Relaxed crystal structures

NaTa2CN2 (P-3m1), relaxed in r2SCAN:
{"group": "P-3m1", "cell": {"a": 3.129, "c": 8.235}, "sites": [["Na", "1a", 0, 0, 0], ["N", "2d", "1/3", "2/3", 0.2086], ["Ta", "2d", "2/3", "1/3", 0.3408], ["C", "1b", 0, 0, 0.5]]}

Sc2Ta2C3N (R-3m), relaxed in r2SCAN:
{"group": "R-3m", "cell": {"a": 3.179, "c": 31.426}, "sites": [["N", "3a", 0, 0, 0], ["C", "3b", 0, 0, 0.5], ["Ta", "6c", 0, 0, 0.1254], ["C", "6c", 0, 0, 0.2469], ["Sc", "6c", 0, 0, 0.3743]]}

ScTa2C3 (Immm), relaxed in r2SCAN:
{"group": "Immm", "cell": {"a": 3.18, "b": 9.579, "c": 4.484}, "sites": [["Sc", "2a", 0, 0, 0], ["Ta", "4g", 0, 0.335, 0], ["C", "2c", 0.5, 0.5, 0], ["C", "4h", 0, 0.3275, 0.5]]}

Sc2Ta2C3N (I4/mmm), relaxed in r2SCAN:
{"group": "I4/mmm", "cell": {"a": 4.495, "c": 8.971}, "sites": [["N", "2a", 0, 0, 0], ["C", "2b", 0, 0, 0.5], ["Sc", "4c", 0, 0.5, 0], ["Ta", "4e", 0, 0, 0.2534], ["C", "4d", 0, 0.5, 0.25]]}

ZrTaC2 (R-3m), relaxed in PBEsol:
{"group": "R-3m", "cell": {"a": 3.208, "c": 15.806}, "sites": [["Zr", "3a", 0, 0, 0], ["Ta", "3b", 0, 0, 0.5], ["C", "6c", 0, 0, 0.2454]]}

Ca3LaTa4C2N6 (R-3m), relaxed in r2SCAN:
{"group": "R-3m", "cell": {"a": 6.434, "c": 16.996}, "sites": [["La", "3a", 0, 0, 0], ["Ca", "9e", 0.5, 0, 0], ["Ta", "3b", 0, 0, 0.5], ["Ta", "9d", 0.5, 0, 0.5], ["C", "6c", 0, 0, 0.2349], ["N", "18h", 0.4966, 0.5034, 0.2353]]}

ScHf2Ta3C6 (C2/m), relaxed in r2SCAN:
{"group": "C2/m", "cell": {"a": 5.545, "b": 9.608, "c": 5.582, "beta": 109.3}, "sites": [["Sc", "2b", 0, 0.5, 0], ["Hf", "4g", 0, 0.1669, 0], ["Ta", "2c", 0, 0, 0.5], ["Ta", "4h", 0, 0.3348, 0.5], ["C", "4i", 0.252, 0, 0.2612], ["C", "8j", 0.2546, 0.3326, 0.2613]]}
